Relaxed structures: R-3m RbErO2(0001) on P63/mmc MoTe2(0001)

2 cells of RbErO2(0001) on 2 of MoTe2(0001), with [11-20] along [11-20]; the film is strained by +3.5% and +3.5% in the plane and −2.2% along its normal. The learned potential PET-MAD placed the film on the substrate, for up to three pairs of terminations. DFT then relaxed up to 6 Å on each side of the interface, with the rest of the substrate held and the rest of the film rigid, and the same atoms of each slab alone.

The interface (6 Er, 8 Mo, 12 O, 6 Rb and 16 Te atoms), relaxed in r2SCAN+rVV10:
48
Lattice="3.5458 0 0 0 6.1415 0 0 0 60.48" pbc="T T F"
Te 1.768 1.024 6.794
Te 3.541 4.094 6.794
Mo 3.539 2.048 8.583
Mo 1.766 5.119 8.583
Te 1.767 1.024 10.377
Te 3.54 4.094 10.377
Te 0 2.047 13.855
Te 1.773 5.118 13.855
Mo 1.773 1.024 15.65
Mo 0 4.094 15.65
Te 0 2.047 17.446
Te 1.773 5.118 17.446
Te 1.773 1.024 20.975
Te 0 4.094 20.975
Mo 0 2.047 22.77
Mo 1.773 5.118 22.77
Te 1.773 1.024 24.565
Te 0 4.094 24.565
Te 3.543 2.048 28.059
Te 1.771 5.121 28.068
Mo 1.771 1.036 29.862
Mo 3.543 4.085 29.862
Te 1.77 5.122 31.639
Te 3.543 2.045 31.656
Rb 3.538 4.127 35.059
O 1.765 3.056 36.908
O 3.538 5.988 37.021
Er 3.538 1.93 37.937
Er 1.765 5.036 38.066
O 1.765 0.97 39.083
O 3.538 3.973 39.143
Rb 1.765 2.979 41.178
Rb 3.538 6.05 41.178
O 3.537 1.955 43.257
O 1.764 5.026 43.257
Er 1.764 0.932 44.342
Er 3.537 4.002 44.342
O 1.765 2.978 45.426
O 3.538 6.049 45.426
Rb 3.538 1.955 47.505
Rb 1.765 5.026 47.505
O 3.533 4.028 49.543
O 1.761 0.888 49.595
Er 1.761 2.96 50.64
Er 3.532 6.064 50.782
O 3.536 2.006 51.742
O 1.763 4.944 51.857
Rb 3.536 3.855 53.673

The strained slab of R-3m RbErO2(0001) alone (6 Er, 12 O and 6 Rb atoms), relaxed in r2SCAN+rVV10:
24
Lattice="3.5458 0 0 0 6.1415 0 0 0 32" pbc="T T F"
Rb 3.535 4.126 6.781
O 1.762 3.057 8.524
O 3.534 5.985 8.649
Er 3.534 1.923 9.594
Er 1.762 5.037 9.726
O 1.762 0.968 10.722
O 3.535 3.965 10.779
Rb 1.763 2.974 12.838
Rb 3.536 6.045 12.838
O 3.535 1.95 14.917
O 1.762 5.02 14.917
Er 1.762 0.926 16.001
Er 3.535 3.997 16.001
O 1.763 2.973 17.085
O 3.536 6.044 17.085
Rb 3.536 1.95 19.164
Rb 1.763 5.021 19.164
O 3.531 4.023 21.203
O 1.759 0.883 21.255
Er 1.76 2.955 22.3
Er 3.53 6.059 22.441
O 3.534 2.001 23.401
O 1.761 4.938 23.517
Rb 3.534 3.85 25.333
